Relaxed structures: ZnAs2F12

In ZnAs2F12, one F atom in 36 (site 6 of 6) was replaced by O, Cl or Br. All runs used one cell of 45 atoms, in which the atoms and the lattice relaxed.

ZnAs2F12 (P-1), relaxed in rVV10:
{"group": "P-1", "cell": {"a": 4.901, "b": 5.278, "c": 8.522, "alpha": 74.58, "beta": 89.85, "gamma": 62.43}, "sites": [["As", "2i", 0.2596, 0.5077, 0.7382], ["F", "2i", 0.0027, 0.7236, 0.8676], ["F", "2i", 0.0234, 0.2705, 0.4302], ["F", "2i", 0.0742, 0.2683, 0.7982], ["F", "2i", 0.4365, 0.7317, 0.7122], ["F", "2i", 0.4742, 0.7354, 0.0645], ["F", "2i", 0.4853, 0.7372, 0.3594], ["Zn", "1a", 0, 0, 0]]}

O substituting for F (site 6 of 6) in ZnAs2F12 (P-1), 1 in 36, spin-polarized, relaxed in rVV10:
45
Lattice="7.3259 4.6898 -0.0347 7.3529 -4.6799 -0.035 2.3861 2.1247 -8.1547" pbc="T T T"
Zn 12.208 2.113 -8.19
F 13.849 1.014 -7.722
F 8.949 1.052 -7.66
F 4.062 1.057 -7.643
F 10.399 -0.917 -7.116
F 7.935 3.765 -7.11
F 12.845 3.783 -7.138
F 11.162 1.389 -6.552
F 16.047 1.435 -6.562
F 6.27 1.405 -6.535
As 9.674 0.419 -6.061
As 14.582 0.408 -6.065
As 4.788 0.423 -6.043
F 10.708 4.122 -5.862
F 8.258 -0.565 -5.842
F 13.145 -0.547 -5.813
F 9.024 1.809 -5.262
F 4.13 1.812 -5.245
O 13.89 1.835 -5.238
F 5.646 -0.175 -4.674
F 10.525 -0.191 -4.693
F 8.13 4.42 -4.712
F 8.982 -2.367 -3.554
F 11.439 2.334 -3.563
F 6.536 2.327 -3.516
F 8.038 0.322 -2.969
F 12.942 0.343 -2.992
F 3.133 0.316 -2.942
F 11.25 -1.989 -2.407
F 8.807 2.698 -2.377
F 6.361 -1.972 -2.343
As 7.399 1.711 -2.158
As 12.278 1.727 -2.184
As 2.484 1.712 -2.148
F 0.994 0.743 -1.652
F 5.907 0.742 -1.665
F 10.794 0.75 -1.708
F 4.213 -1.63 -1.099
F 9.115 -1.628 -1.133
F 6.673 3.046 -1.094
F 8.129 1.065 -0.566
F 12.99 1.081 -0.584
F 3.205 1.074 -0.546
Zn 14.675 0.011 -0.071
Zn 4.887 0.006 -0.034

Cl substituting for F (site 6 of 6) in ZnAs2F12 (P-1), 1 in 36, relaxed in rVV10:
45
Lattice="7.3703 4.6838 -0.0942 7.4342 -4.7318 -0.0789 2.4549 2.1399 -8.4122" pbc="T T T"
Zn 12.337 2.089 -8.5
F 14.012 0.993 -8.034
F 4.137 1.086 -7.93
F 9.081 1.062 -7.944
F 8.075 3.764 -7.48
F 12.939 3.798 -7.469
F 10.523 -0.928 -7.444
F 11.316 1.371 -6.872
F 8.852 6.042 -6.898
F 6.361 1.399 -6.828
As 9.829 0.406 -6.361
As 4.855 0.47 -6.329
As 7.355 5.053 -6.349
F 5.962 4.016 -6.166
F 10.832 4.152 -6.178
F 8.411 -0.562 -6.125
F 9.209 1.792 -5.531
F 4.202 1.864 -5.539
Cl 14.019 1.986 -5.333
F 8.275 4.358 -5.054
F 10.706 -0.221 -5.015
F 5.698 -0.1 -4.928
F 9.113 -2.395 -3.609
F 6.581 2.306 -3.606
F 11.505 2.284 -3.593
F 8.074 0.29 -3.083
F 3.146 0.314 -2.992
F 12.985 0.263 -3.007
F 11.376 -2.057 -2.463
F 8.865 2.655 -2.492
F 6.394 -2.038 -2.334
As 7.45 1.68 -2.254
As 2.52 1.703 -2.166
As 12.343 1.665 -2.217
F 1.013 0.747 -1.675
F 5.962 0.713 -1.744
F 10.849 0.711 -1.741
F 9.235 -1.69 -1.185
F 6.747 3.023 -1.189
F 4.255 -1.667 -1.085
F 8.195 1.025 -0.671
F 3.241 1.041 -0.584
F 13.071 1.03 -0.625
Zn 14.79 -0.044 -0.199
Zn 4.947 -0.009 -0.074

Br substituting for F (site 6 of 6) in ZnAs2F12 (P-1), 1 in 36, relaxed in rVV10:
45
Lattice="7.3862 4.6854 -0.1236 7.4659 -4.7573 -0.117 2.496 2.136 -8.6178" pbc="T T T"
Zn 12.416 2.066 -8.737
F 14.084 0.973 -8.287
F 4.182 1.076 -8.161
F 9.138 1.053 -8.176
F 10.584 -0.945 -7.701
F 8.142 3.768 -7.746
F 13 3.796 -7.71
F 6.417 1.388 -7.065
F 11.382 1.354 -7.12
F 8.921 6.035 -7.137
As 9.901 0.383 -6.604
As 4.903 0.482 -6.558
As 7.425 5.017 -6.571
F 8.483 -0.584 -6.362
F 6.039 3.959 -6.41
F 10.905 4.157 -6.416
F 9.287 1.76 -5.755
F 4.247 1.883 -5.783
Br 14.069 2.002 -5.442
F 10.789 -0.253 -5.267
F 8.375 4.284 -5.311
F 5.744 -0.052 -5.136
F 9.16 -2.404 -3.648
F 6.59 2.297 -3.646
F 11.526 2.263 -3.638
F 8.082 0.28 -3.143
F 12.997 0.239 -3.049
F 3.143 0.319 -3.007
F 8.885 2.643 -2.554
F 11.422 -2.087 -2.5
F 6.4 -2.061 -2.363
As 12.363 1.645 -2.258
As 7.471 1.669 -2.302
As 2.529 1.706 -2.167
F 8.48 -4.003 -1.794
F 5.984 0.701 -1.781
F 10.868 0.7 -1.777
F 9.278 -1.715 -1.221
F 6.779 3.015 -1.233
F 4.272 -1.68 -1.102
F 8.229 1.008 -0.728
F 13.104 1.015 -0.675
F 3.25 1.029 -0.594
Zn 14.83 -0.072 -0.269
Zn 4.969 -0.012 -0.106
